Relaxed structures: amorphous Hf70Zr19Nb11 oxide

A learned potential made each cell by melting and quenching, and DFT then relaxed it at 0 K.

A cell of the glass, with its volume free (Hf23Nb4O68Zr6), relaxed in r2SCAN+rVV10:
101
Lattice="10.7037 0 0 0 10.7037 0 0 0 10.7037" pbc="T T T"
O 10.307 0.069 0.041
Hf 4.047 8.97 0.037
O 7.761 10.258 0.036
O 4.786 6.829 0.078
O 3.198 3.647 0.396
Zr 8.778 1.424 0.707
O 2.446 7.468 0.771
O 8.848 8.198 0.777
Hf 0.162 4.13 0.977
O 0.206 6.322 0.955
O 1.981 1.704 1.201
O 5.66 8.74 1.426
Hf 1.202 10.43 1.389
O 9.067 4.716 1.654
Hf 7.008 4.19 1.754
O 4.986 4.778 1.75
O 7.348 2.24 1.851
O 7.221 6.213 1.901
Hf 7.582 9.478 1.893
O 3.29 9.922 1.866
O 0.523 8.681 1.994
O 10.213 2.454 2.053
Hf 9.181 6.764 2.119
Hf 5.343 6.858 2.093
O 4.349 1.706 2.34
O 1.608 4.759 2.335
Hf 3.214 3.372 2.441
O 8.748 0.29 2.558
Hf 1.537 7.075 2.699
O 6.273 0.03 2.802
O 3.571 6.908 2.918
Nb 4.426 0.014 3.209
O 0.974 0.295 3.302
O 8.001 8.133 3.335
O 6.55 3.703 3.734
Hf 7.232 1.546 3.834
O 10.356 6.739 3.779
Zr 10.695 2.027 3.921
O 1.933 2.699 3.921
O 2.238 8.642 4.072
O 3.944 4.26 4.181
O 5.782 6.658 4.257
O 5.106 9.09 4.429
O 3.321 0.52 4.694
O 1.923 6.35 4.728
O 5.508 1.386 4.807
O 8.77 2.401 4.799
Hf 3.831 7.452 4.91
O 0.052 3.942 5.041
Hf 7.06 8.41 5.083
Zr 1.639 10.181 5.107
Hf 2.073 4.367 5.169
Nb 5.707 4.718 5.196
O 7.581 10.419 5.237
O 10.641 0.543 5.533
O 7.459 5.151 5.783
Zr 0.086 6.884 5.821
O 9.004 8.319 5.956
O 4.34 5.879 6.224
Zr 4.237 1.568 6.337
Hf 9.254 3.623 6.447
O 5.626 3.377 6.547
O 0.904 8.651 6.478
Hf 9.117 10.375 6.536
O 2.879 3.116 6.576
O 3.534 8.34 6.731
O 1.465 5.432 6.936
O 9.533 5.763 6.919
O 6.492 7.498 6.877
O 2.62 0.188 7.055
O 8.986 1.663 7.349
O 0.18 3.296 7.637
Nb 7.711 6.15 7.71
O 5.634 1.091 7.757
Zr 4.564 7.148 8.019
O 8.013 4.161 8.066
Hf 1.854 9.428 8.146
Hf 2.068 4.009 8.244
O 8.063 9.809 8.235
O 10.615 10.326 8.247
O 5.924 5.549 8.537
Hf 6.398 3.05 8.572
Hf 10.53 1.672 8.745
O 4.353 3.104 9.041
O 8.441 7.247 8.968
O 1.817 2.057 9.051
O 3.155 5.632 9.059
O 2.923 7.999 9.147
O 5.334 8.843 9.081
Hf 6.4 10.607 9.177
O 0.394 7.982 9.3
O 7.408 1.694 9.659
Hf 9.307 9.054 9.683
O 0.935 4.83 9.86
Nb 1.542 6.692 10.061
O 2.34 10.264 10.14
O 9.909 2.763 10.293
Hf 3.262 1.647 10.384
Hf 4.664 4.848 10.353
O 4.814 0.273 10.452
O 6.488 3.966 10.502

A cell of the glass, with its volume free (Hf23Nb4O68Zr6), relaxed in r2SCAN+rVV10:
101
Lattice="10.8615 0 0 0 10.8615 0 0 0 10.8615" pbc="T T T"
O 2.042 2.175 0.006
O 1.913 7.469 0.056
Nb 9.206 2.562 0.487
O 7.117 6.446 0.709
Hf 3.404 0.889 0.753
O 4.633 5.663 0.89
O 9.231 9.421 0.972
Hf 0.302 8.475 1.077
Hf 9.023 6.027 1.187
O 6.239 9.425 1.332
Hf 3.01 6.692 1.465
O 9.465 4.115 1.567
O 6.378 4.033 1.711
O 0.683 10.364 1.799
O 9.268 1.349 1.929
O 1.762 5.248 1.905
Zr 7.957 10.446 2.23
O 10.196 7.158 2.362
O 3.68 10.692 2.436
O 6.449 0.894 2.632
O 3.688 2.428 2.556
Zr 6.024 5.96 2.581
O 1.744 7.902 2.572
O 1.013 2.071 2.731
O 4.503 7.525 2.667
Hf 5.807 2.716 3.094
O 8.049 5.819 3.071
Zr 5.143 9.366 3.057
Nb 0.145 0.511 3.221
Hf 2.069 3.766 3.236
O 4.87 4.653 3.675
O 0.143 4.405 3.827
Hf 0.757 6.499 3.76
O 7.047 9.136 3.781
O 9.324 10.6 3.793
Hf 3.331 1.046 4.171
O 7.444 3.255 4.213
Hf 9.071 4.62 4.285
O 1.607 10.638 4.298
O 2.501 5.511 4.367
O 6.088 6.785 4.575
O 4.324 10.127 4.83
O 5.07 1.851 4.911
O 2.277 2.707 4.974
O 9.906 6.36 5.035
O 1.056 7.832 5.203
Hf 4.298 5.825 5.317
O 10.538 1.272 5.45
Nb 7.152 8.038 5.646
O 9.011 8.927 5.63
Hf 2.408 9.304 5.748
O 3.649 7.71 5.785
Hf 8.986 0.071 5.962
O 7.225 0.984 6.019
Hf 6.838 2.982 6.193
O 8.503 4.337 6.207
O 2.971 0.642 6.271
O 5.38 4.382 6.368
O 6.381 9.477 6.352
Hf 10.36 7.687 6.529
Hf 5.116 0.262 6.628
Hf 1.309 1.868 6.571
O 5.863 7.102 7.002
O 0.763 9.439 7.007
O 8.289 7.245 7.144
O 3.34 5.615 7.159
O 5.266 2.178 7.532
O 10.827 3.087 7.616
O 3.577 9.523 7.56
O 2.504 2.96 7.922
O 10.527 6.103 7.893
Hf 3.997 7.45 7.896
O 9.221 10.674 7.884
Hf 4.206 4.022 8.05
O 7.744 2.819 8.07
Zr 9.247 4.307 8.12
O 2.032 7.636 8.443
O 5.921 0 8.489
O 1.274 0.919 8.467
Zr 6.99 7.107 8.733
Zr 1.836 9.865 8.858
O 5.178 5.719 9.029
Hf 6.38 1.817 9.34
O 7.844 5.354 9.339
Nb 1.079 2.813 9.421
O 5.21 8.199 9.421
Hf 0.938 6.301 9.478
O 1.92 4.615 9.641
O 7.757 8.843 9.553
O 5.03 3.282 9.814
Hf 9.283 10.315 9.811
O 10.289 3.884 9.98
O 0.21 9.323 9.955
O 10.245 1.418 10.21
Hf 6.044 9.805 10.23
O 7.664 0.459 10.541
O 2.982 10.217 10.466
O 7.548 3.047 10.634
Hf 6.131 4.77 10.639
O 10.261 6.83 10.692
O 5.17 0.872 10.821

A cell of the glass, with its volume free (Hf23Nb4O68Zr6), relaxed in r2SCAN+rVV10:
101
Lattice="10.7703 0 0 0 10.7703 0 0 0 10.7703" pbc="T T T"
O 4.929 5.929 0.043
Hf 9.477 8.553 0.12
O 5.523 9.081 0.085
O 0.853 8.222 0.194
O 9.853 6.228 0.329
O 4.49 1.044 0.417
O 10.256 10.523 0.389
O 5.569 3.301 0.581
O 3.182 9.246 0.728
Hf 9.386 4.007 0.865
O 10.543 2.155 0.978
O 2.887 3.399 1.002
Hf 1.447 10.127 0.999
Hf 4.395 7.649 1.137
O 8.004 9.628 1.316
O 2.842 6.333 1.42
Zr 0.752 6.516 1.564
Hf 8.833 0.77 1.708
O 6.689 1.014 1.668
O 0.473 4.486 1.746
O 2.08 1.019 1.863
O 6.264 7.612 1.934
O 9.892 7.932 2.131
Nb 1.296 2.678 2.183
O 8.362 5.179 2.228
Hf 4.552 2.303 2.291
Hf 6.062 9.869 2.304
O 8.58 2.714 2.371
Zr 7.903 7.031 2.762
O 4.362 8.711 2.865
O 1.478 9.339 2.921
O 4.634 0.483 3.172
O 9.767 0.025 3.283
O 2.953 2.9 3.409
O 5.73 3.593 3.485
O 0.932 6.678 3.608
Hf 7.873 3.901 3.838
O 0.507 2.44 3.883
Hf 10.692 8.448 4.043
O 6.91 9.581 3.995
Hf 3.174 9.751 4.086
O 6.897 5.949 4.265
O 8.765 7.791 4.433
O 9.391 4.918 4.643
O 2.741 0.746 5.083
Zr 9.915 0.899 5.09
O 8.276 2.21 5.099
O 3.155 4.775 5.103
Hf 5.222 4.809 5.235
O 2.644 8.094 5.212
Hf 2.059 2.892 5.335
O 0.229 9.89 5.435
Hf 1.685 6.2 5.545
O 4.66 9.701 5.6
Hf 8.51 6.186 5.826
O 10.666 7.297 5.95
Hf 6.902 9.512 5.974
O 5.172 2.885 6.093
O 7.156 4.402 6.059
O 4.933 6.566 6.2
O 8.688 10.399 6.175
Hf 4.362 0.975 6.325
O 0.956 4.396 6.288
O 0.443 1.88 6.375
O 6.381 0.642 6.601
Hf 7.165 2.505 6.835
Zr 3.943 8.097 6.948
O 8.136 7.995 6.994
O 2.855 2.196 7.098
Zr 10.028 8.998 7.145
O 9.387 5.237 7.423
O 2.363 6.635 7.396
Hf 10.544 3.523 7.714
O 5.813 8.795 7.668
O 1.474 9.152 7.693
Hf 1.666 0.618 7.882
O 8.922 2.258 7.887
O 3.672 10.687 7.891
O 10.514 10.761 8.047
O 6.814 5.78 8.436
O 6.364 2.879 8.848
O 10.22 7.667 8.874
O 0.686 2.15 8.957
Hf 1.597 7.63 8.976
O 3.55 8.229 9.147
O 4.076 4.292 9.168
Zr 8.873 5.937 9.25
O 5.997 0.224 9.346
Hf 6.863 9.047 9.311
O 8.621 9.934 9.324
Hf 9.795 1.094 9.489
O 9.984 4.14 9.628
Nb 6.012 4.702 9.646
O 2.026 0.098 9.885
Hf 3.998 10.248 9.879
O 1.668 5.708 9.978
O 7.837 7.544 10.205
Nb 6.251 1.709 10.528
O 8.228 1.768 10.607
O 7.687 4.672 10.552
Nb 3.171 4.895 10.67

A cell of the glass, with its volume free (Hf23Nb2O65Zr7), relaxed in r2SCAN+rVV10:
97
Lattice="10.474 0 0 0 10.474 0 0 0 10.474" pbc="T T T"
O 10.184 7.333 0.165
O 0.639 10.025 0.431
O 2.986 0.781 0.464
O 6.607 6.598 0.583
O 5.41 9.22 0.582
O 8.007 10.408 0.656
Hf 4.971 5.053 0.767
Hf 0.157 5.402 0.871
Zr 9.791 1.02 1.005
Hf 2.251 2.868 1.013
O 8.586 4.917 1.291
Hf 6.279 0.345 1.7
Zr 0.245 8.496 1.83
O 0.846 3.87 1.959
O 1.117 1.423 2.239
O 3.534 4.894 2.279
Hf 2.804 0.213 2.436
O 6.285 2.314 2.547
O 6.09 4.848 2.518
O 0.984 6.514 2.5
O 9.65 10.057 2.541
O 9.151 2.189 2.556
O 3.44 2.296 2.584
O 2.14 8.818 2.649
Hf 7.02 6.85 2.736
O 8.994 7.514 2.67
O 6.926 9.104 2.707
Hf 7.906 3.701 2.887
O 4.681 10.354 2.961
O 4.99 7.291 3.101
Zr 4.688 3.519 3.511
Hf 3.088 6.499 3.572
Hf 0.351 2.279 3.923
O 8.087 5.525 3.866
Hf 10.041 6.368 4.133
Hf 8.538 9.387 4.114
O 9.844 4.06 4.311
O 0.013 8.397 4.367
Hf 5.403 8.999 4.369
O 2.141 0.508 4.531
O 7.005 0.201 4.647
O 7.174 7.809 4.637
O 9.894 0.759 4.933
O 7.361 3.137 4.927
O 4.056 5.168 4.875
O 3.424 8.131 4.856
O 1.526 6.105 4.968
O 1.793 3.034 5.169
O 4.629 2.562 5.254
Zr 1.761 9.097 5.288
O 4.689 0.265 5.713
Hf 6.374 1.635 5.918
Hf 8.53 4.504 6.003
O 9.226 6.417 6.007
O 6.746 5.594 6.063
Hf 2.951 1.652 6.233
O 8.403 9.168 6.293
O 5.522 8.356 6.366
Hf 1.753 4.811 6.521
Hf 9.768 0.087 6.821
Zr 5.006 5.026 6.827
Hf 7.318 7.453 6.803
O 10.464 3.942 6.886
O 0.478 8.88 6.899
O 2.675 9.997 6.98
O 3.137 3.52 7.268
O 8.464 1.521 7.417
O 5.782 3.274 7.43
O 3.357 6.046 7.503
Hf 4.688 9.783 7.505
O 0.821 1.285 7.676
O 6.075 0.817 7.805
O 8.19 4.081 7.963
O 0.99 6.353 7.955
O 3.575 1.162 8.389
O 6.018 6.298 8.365
Hf 9.929 2.861 8.538
O 8.473 6.934 8.524
Hf 10.22 7.902 8.587
O 6.655 8.977 8.634
O 4.049 8.347 8.782
O 9.385 9.811 8.781
Zr 5.039 2.473 9.119
Nb 2.578 6.836 9.069
Hf 7.638 0.403 9.157
Hf 1.851 0.256 9.281
O 1.676 8.521 9.287
Zr 7.892 5.222 9.604
O 9.927 4.539 9.656
O 8.736 1.986 9.941
Nb 5.637 7.886 9.863
O 0.9 2.09 10.058
O 6.271 4.043 10.071
O 5.991 1.206 10.31
O 1.894 5.528 10.284
O 3.82 3.556 10.376
O 4.107 6.634 10.432

A cell of the glass, with its volume free (Hf23Nb4O68Zr6), relaxed in r2SCAN+rVV10:
101
Lattice="10.6841 0 0 0 10.6841 0 0 0 10.6841" pbc="T T T"
O 4.903 4.312 0.327
O 9.452 5.791 0.305
Hf 0.67 0.23 0.362
O 9.908 1.79 0.406
Hf 8.888 3.617 0.437
O 4.725 6.888 0.377
Hf 2.822 7.966 0.444
Hf 3.778 0.453 0.49
O 7.308 7.119 0.469
O 2.46 4.339 0.693
Hf 0.744 5.459 0.656
O 9.523 9.851 0.937
Hf 5.916 8.565 1.005
O 4.968 1.897 1.22
Hf 6.188 5.535 1.316
Hf 9.21 7.749 1.344
O 0.619 7.329 1.545
O 7.549 0.863 1.645
O 2.244 9.774 1.569
O 2.423 1.769 1.74
Hf 3.77 3.461 1.947
O 7.611 4.095 1.939
O 10.503 4.122 1.934
O 5.118 10.194 1.905
O 7.667 8.978 2.348
O 0.168 0.553 2.438
O 2.981 7.392 2.438
O 4.709 5.123 2.737
O 5.886 7.254 2.71
Nb 5.924 1.075 2.819
O 8.473 6.408 2.847
Hf 8.912 0.02 2.865
Zr 0.768 2.449 2.862
Hf 1.485 8.691 3.207
O 10.036 8.793 3.317
O 2.314 3.939 3.362
O 9.415 2.492 3.457
O 5.162 2.76 3.534
Nb 8.882 4.345 3.591
Hf 4.257 6.748 3.937
Hf 7.423 7.776 4.073
O 4.811 0.317 4.167
O 7.334 1.067 4.178
O 10.291 5.014 4.608
O 1.126 10.168 4.567
O 3.084 8.506 4.688
O 7.529 4.064 4.754
O 1.154 2.269 4.873
O 8.182 9.576 4.885
O 5.588 7.976 5.143
O 0.666 7.506 5.197
Hf 5.635 3.529 5.301
O 5.344 5.482 5.338
Zr 2.143 4.084 5.355
O 2.869 6.025 5.388
Hf 10.112 9.155 5.448
O 8.258 6.715 5.504
Hf 4.314 9.863 5.635
O 9.781 0.432 6.157
Hf 1.172 0.728 6.176
O 3.731 3.22 6.163
Hf 7.723 0.65 6.251
Hf 10.04 6.241 6.332
O 6.04 10.243 6.576
O 3.19 0.582 6.672
O 6.58 2.362 6.676
O 0.73 4.616 6.738
Zr 2.318 7.583 6.657
Zr 5.59 6.725 7.018
O 1.142 9.468 6.997
O 9.462 8.202 7.097
O 4.13 8.54 7.315
O 1.125 2.1 7.669
O 6.782 5.249 7.719
O 8.986 2.865 7.844
O 0.926 7.012 7.848
O 9.437 5.442 8.1
O 4.016 6.057 8.124
Nb 10.628 3.588 8.152
O 7.61 0.249 8.289
Zr 3.325 2.008 8.259
O 6.665 7.816 8.389
Hf 6.848 3.372 8.519
Zr 5.814 9.785 8.605
O 4.851 3.381 8.699
Hf 0.019 8.796 8.661
O 2.424 3.85 8.815
O 4.703 0.754 9.208
Hf 8.083 6.47 9.226
O 10.189 10.674 9.281
Nb 3.607 4.958 9.672
O 2.266 1.074 9.921
O 9.34 7.957 9.859
O 0.028 3.975 9.961
O 7.592 2.325 10.091
O 7.357 4.751 10.096
O 2.174 6.373 10.099
O 1.424 9.059 10.06
Hf 8.394 0.456 10.226
O 4.289 9.228 10.397
O 6.882 9.745 10.365

A cell of the glass, with its volume free (Hf23Nb4O68Zr6), relaxed in r2SCAN+rVV10:
101
Lattice="10.9706 0 0 0 10.9706 0 0 0 10.9706" pbc="T T T"
O 2.643 10.447 0.086
O 7.312 10.215 0.235
Hf 0.734 10.14 0.28
O 5.509 1.668 0.408
Hf 7.418 1.231 0.634
O 4.427 8.506 0.577
O 0.713 1.302 0.71
O 4.585 4.482 0.743
O 10.034 8.595 0.856
O 9.177 2.502 1.047
Nb 4.008 2.661 0.999
O 1.59 8.233 1.056
Nb 6.361 8.724 1.261
O 7.296 4.219 1.646
O 9.916 5.831 1.725
Hf 3.398 6.853 1.659
Nb 0.06 7.328 1.934
Hf 3.324 10.015 1.903
O 2.416 3.306 2.088
O 5.4 10.269 2.11
O 3.355 1.113 2.159
O 5.647 7.05 2.248
Hf 9.147 4.07 2.284
O 1.565 6.077 2.382
O 1.241 10.44 2.522
Hf 1.166 1.664 2.567
O 7.338 1.118 2.69
O 5.156 2.883 2.71
O 7.507 8.779 2.729
Zr 5.835 4.834 2.815
O 0.132 3.473 3.136
O 3.855 5.452 3.074
O 3.205 8.311 3.124
Hf 5.358 1.001 3.485
O 10.4 0.912 3.579
Hf 2.124 4.582 3.637
O 10.8 8.134 3.566
O 7.414 5.802 3.791
O 3.877 10.597 4.099
O 8.764 3.406 4.234
Hf 6.837 7.721 4.263
Hf 10.951 9.984 4.298
Hf 8.479 1.092 4.376
O 1.533 2.104 4.777
O 8.952 10.145 4.774
O 4.279 2.026 4.962
O 5.83 4.417 5.139
O 0.741 5.049 5.059
O 4.935 7.424 5.13
Hf 3.323 8.757 5.104
O 6.593 1.034 5.18
Hf 10.704 3.202 5.299
O 1.691 10.169 5.297
O 8.407 7.235 5.487
O 3.235 4.865 5.565
Hf 2.873 0.818 5.652
Zr 7.879 5.006 5.689
O 6.71 9.161 5.791
O 9.478 1.673 6.091
O 2.032 7.549 6.134
O 10.656 9.2 6.401
O 9.638 4.636 6.52
Zr 4.848 5.822 6.452
Hf 8.677 8.96 6.515
O 4.05 10.148 6.519
Zr 5.366 2.717 6.552
O 7.325 3.272 6.824
Hf 1.771 5.539 6.77
O 0.825 3.502 7.137
O 6.787 6.102 7.146
Hf 5.888 10.233 7.298
O 3.143 1.873 7.378
O 8.009 10.571 7.644
Hf 8.109 1.666 7.735
O 5.958 1.228 7.808
Hf 0.841 8.395 7.844
O 4.902 4.17 7.853
O 3.697 6.556 7.931
O 0.352 6.449 8.029
O 8.61 8.146 8.442
O 9.597 2.778 8.459
O 2.345 4.608 8.547
Hf 10.26 4.657 8.524
Nb 1.909 2.64 8.639
O 2.544 8.931 8.614
O 5.653 8.858 8.697
O 0.826 1.209 9.025
Hf 7.301 6.685 9.073
O 8.662 5.357 9.414
Hf 3.991 7.99 9.488
O 10.942 9.178 9.487
Zr 4.026 4.899 9.65
O 8.018 1.605 9.772
O 5.491 6.318 9.755
O 0.397 3.682 9.938
O 3.244 2.836 10.15
Hf 8.938 9.214 10.23
Zr 10.196 1.976 10.282
O 3.064 6.458 10.624
O 9.755 0.004 10.791
O 7.493 7.795 10.878
